Relaxed point defects in HfAl4C4 (P-3m1)

Each is one defect in a periodic cell, named by the atoms that it adds and removes. Nearby atoms may have rearranged, and its site needn't be the most stable one. Unless it was free, the lattice is the bulk crystal's, which may come from another functional.

As in place of one C atom (Al56AsC55Hf14), relaxed in r2SCAN:
126
Lattice="-8.315 -2.8804 0 1.663 8.6412 0 4.989 14.402 -21.9239" pbc="T T T"
Hf -0.001 13.444 -20.6
Hf 3.326 13.444 -20.598
Hf -1.665 16.323 -20.6
Hf 1.661 16.324 -20.6
Hf 4.987 16.323 -20.598
Hf -0.003 19.205 -20.599
Hf 3.324 19.204 -20.599
C -1.663 12.48 -19.222
C 1.665 12.481 -19.223
C 0.002 15.361 -19.222
C 3.329 15.36 -19.222
C -1.661 18.242 -19.222
C 1.664 18.241 -19.223
C 4.991 18.241 -19.222
Al -3.326 11.521 -18.317
Al -0.003 11.523 -18.331
Al -1.662 14.399 -18.33
Al 1.666 14.403 -18.331
Al -0.002 17.283 -18.331
Al 3.326 17.279 -18.331
Al 4.992 20.164 -18.331
C -3.325 11.521 -16.379
C 0 11.521 -16.4
C 3.327 11.522 -16.4
C -1.662 14.404 -16.398
C 1.662 14.4 -16.398
C 0.003 17.281 -16.398
C 3.328 17.281 -16.4
Al -3.322 9.604 -16.085
Al 0.002 9.601 -16.114
Al -1.666 12.482 -16.085
Al 1.664 12.481 -16.114
Al 0.001 15.362 -16.114
Al 3.328 15.358 -16.085
Al 4.99 18.243 -16.114
Al -1.647 8.633 -14.28
Al 0.01 11.516 -14.288
Al 3.317 11.516 -14.288
Al -1.662 14.419 -14.28
Al 1.649 14.393 -14.28
Al 3.327 17.293 -14.288
Al -3.325 11.521 -14.194
C -4.991 6.721 -13.901
C -3.322 9.577 -13.914
C 0.003 9.603 -13.901
C -1.643 12.496 -13.914
C 1.665 12.479 -13.901
C 0.001 15.362 -13.875
C 3.305 15.372 -13.914
Al -5.012 6.722 -11.999
Al -1.663 6.721 -11.958
Al -3.319 9.334 -12.037
Al 0.014 9.621 -11.999
Al 1.674 12.46 -11.999
Al -1.435 12.621 -12.037
Al 3.091 15.49 -12.037
C -3.317 5.813 -10.958
C -1.622 8.607 -10.958
C 1.622 8.675 -10.966
As -3.326 11.522 -10.962
C 0.05 11.54 -10.966
C 3.317 11.469 -10.966
C 1.613 14.384 -10.958
Al 1.663 10.562 -9.966
Al -4.996 5.068 -9.887
Al -3.303 7.68 -9.925
Al -0.014 7.661 -9.925
Al -1.428 10.434 -9.887
Al 3.098 13.303 -9.887
Al -0.011 13.464 -9.925
C -4.993 4.825 -8.01
C -1.665 4.804 -8.022
C -3.324 7.681 -8.022
C -0.003 7.679 -8.022
C -1.642 10.552 -8.01
C 1.662 10.562 -8.049
C 3.306 13.428 -8.01
Al -4.99 2.881 -7.73
Al -3.317 5.766 -7.636
Al -0.01 5.767 -7.636
Al -4.99 8.624 -7.644
Al -1.664 8.63 -7.636
Al 1.647 8.65 -7.644
Al 0.014 11.531 -7.643
Al -6.649 1.92 -5.839
Al -4.993 4.798 -5.839
Al -1.664 4.802 -5.81
Al -3.327 7.681 -5.81
Al -0.002 7.682 -5.81
Al -1.665 10.565 -5.839
Al 1.662 10.562 -5.81
C -4.99 2.881 -5.545
C -1.662 2.882 -5.526
C -3.327 5.76 -5.523
C 0 5.762 -5.523
C -4.99 8.639 -5.526
C -1.665 8.642 -5.523
C 1.66 8.643 -5.526
Al -6.653 0.003 -3.593
Al -4.989 2.881 -3.607
Al -1.666 2.879 -3.593
Al -3.329 5.759 -3.593
Al 0.003 5.759 -3.593
Al -1.663 8.645 -3.593
Al 1.665 8.64 -3.593
C -6.652 1.922 -2.702
C -3.329 1.923 -2.702
C -0.002 1.922 -2.702
C -4.991 4.801 -2.702
C -1.665 4.802 -2.701
C -3.328 7.683 -2.702
C -0.001 7.683 -2.701
Hf -4.987 0.96 -1.326
Hf -1.661 0.958 -1.324
Hf -6.649 3.838 -1.325
Hf -3.326 3.838 -1.325
Hf 0.001 3.838 -1.324
Hf -4.987 6.72 -1.324
Hf -1.661 6.719 -1.325
C -6.652 0 0
C -3.326 0 0
C 0 0 0
C -4.989 2.88 0
C -1.663 2.88 0
C -3.326 5.761 0
C 0 5.76 0
